Relaxed structures: Hg0.6875Cd0.3125Te/Zn0.25Cd0.75Te on CdTe(001)

Each layer is strained to the substrate's lattice, and an alloy is one quasirandom cell.

A superlattice of the two layers (Cd23Hg18Te48Zn7), relaxed in r2SCAN:
96
Lattice="9.232 0 0 0 9.232 0 0 0 38.4177" pbc="T T T"
Hg 4.584 4.623 0.746
Hg 0.029 4.623 0.796
Hg 0.027 9.226 0.808
Cd 4.578 9.226 0.793
Te 6.91 4.617 2.374
Te 6.914 9.23 2.392
Te 2.32 4.619 2.456
Te 2.312 9.228 2.475
Hg 6.919 2.311 4.045
Hg 6.919 6.919 4.046
Hg 2.311 2.312 4.093
Hg 2.311 6.918 4.097
Te 4.63 2.309 5.717
Te 9.217 2.309 5.706
Te 4.63 6.918 5.719
Te 9.216 6.922 5.707
Hg 9.225 -0.001 7.351
Cd 4.623 4.613 7.355
Hg 9.226 4.615 7.351
Hg 4.623 9.23 7.357
Te 6.925 -0.001 9.011
Te 2.313 4.62 8.985
Te 6.918 4.616 9
Te 2.308 9.227 8.995
Hg 2.316 2.311 10.635
Cd 6.921 2.314 10.633
Cd 2.314 6.917 10.638
Cd 6.92 6.917 10.637
Te 4.627 2.317 12.286
Te 9.229 2.315 12.261
Te -0.001 6.917 12.257
Te 4.619 6.915 12.281
Hg 9.226 0.001 13.892
Hg 9.229 4.616 13.914
Cd 4.626 9.231 13.905
Hg 4.628 4.615 13.96
Te 2.307 0 15.51
Te 6.93 0 15.546
Te 2.29 4.618 15.567
Te 6.953 4.619 15.601
Hg 2.278 2.286 17.174
Hg 6.967 2.287 17.22
Hg 2.277 6.948 17.179
Hg 6.969 6.947 17.229
Te 4.6 2.307 18.794
Te 4.599 6.925 18.79
Te 0.031 2.195 18.901
Te 0.034 7.047 18.9
Zn 0.067 0.008 20.429
Cd 0.058 4.623 20.388
Cd 4.549 4.618 20.408
Cd 4.568 9.23 20.413
Te 7.033 9.22 21.842
Te 6.923 4.634 21.928
Te 2.215 9.225 22.027
Te 2.298 4.624 22.115
Zn 2.282 2.287 23.473
Cd 6.933 2.286 23.474
Zn 2.282 6.945 23.507
Cd 6.935 6.953 23.528
Te 4.502 2.298 24.95
Te 0.101 2.309 24.984
Te 0.115 6.924 25.04
Te 4.49 6.932 25.005
Cd 0.06 0.024 26.637
Cd 4.55 0.023 26.625
Cd 0.056 4.593 26.646
Cd 4.544 4.591 26.631
Te 6.919 0.005 28.174
Te 6.923 4.615 28.202
Te 2.308 0.106 28.334
Te 2.294 4.497 28.364
Cd 6.949 2.294 29.839
Cd 2.292 6.931 29.831
Cd 6.958 6.942 29.828
Zn 2.285 2.282 29.86
Te 4.505 2.306 31.317
Te 0.113 2.207 31.405
Te 4.616 6.922 31.412
Te 0.018 7.029 31.497
Zn 0.077 0.027 32.968
Cd 4.556 0.027 32.99
Cd 0.066 4.592 32.968
Cd 4.535 4.585 32.986
Te 7.04 0.029 34.382
Te 6.921 4.598 34.486
Te 2.205 0.007 34.604
Te 2.294 4.611 34.709
Cd 6.935 6.961 36.027
Zn 2.28 2.282 36.074
Cd 6.934 2.281 36.078
Zn 2.281 6.951 36.061
Te 4.502 2.278 37.546
Te 4.512 6.955 37.522
Te 0.101 2.303 37.591
Te 0.092 6.93 37.567
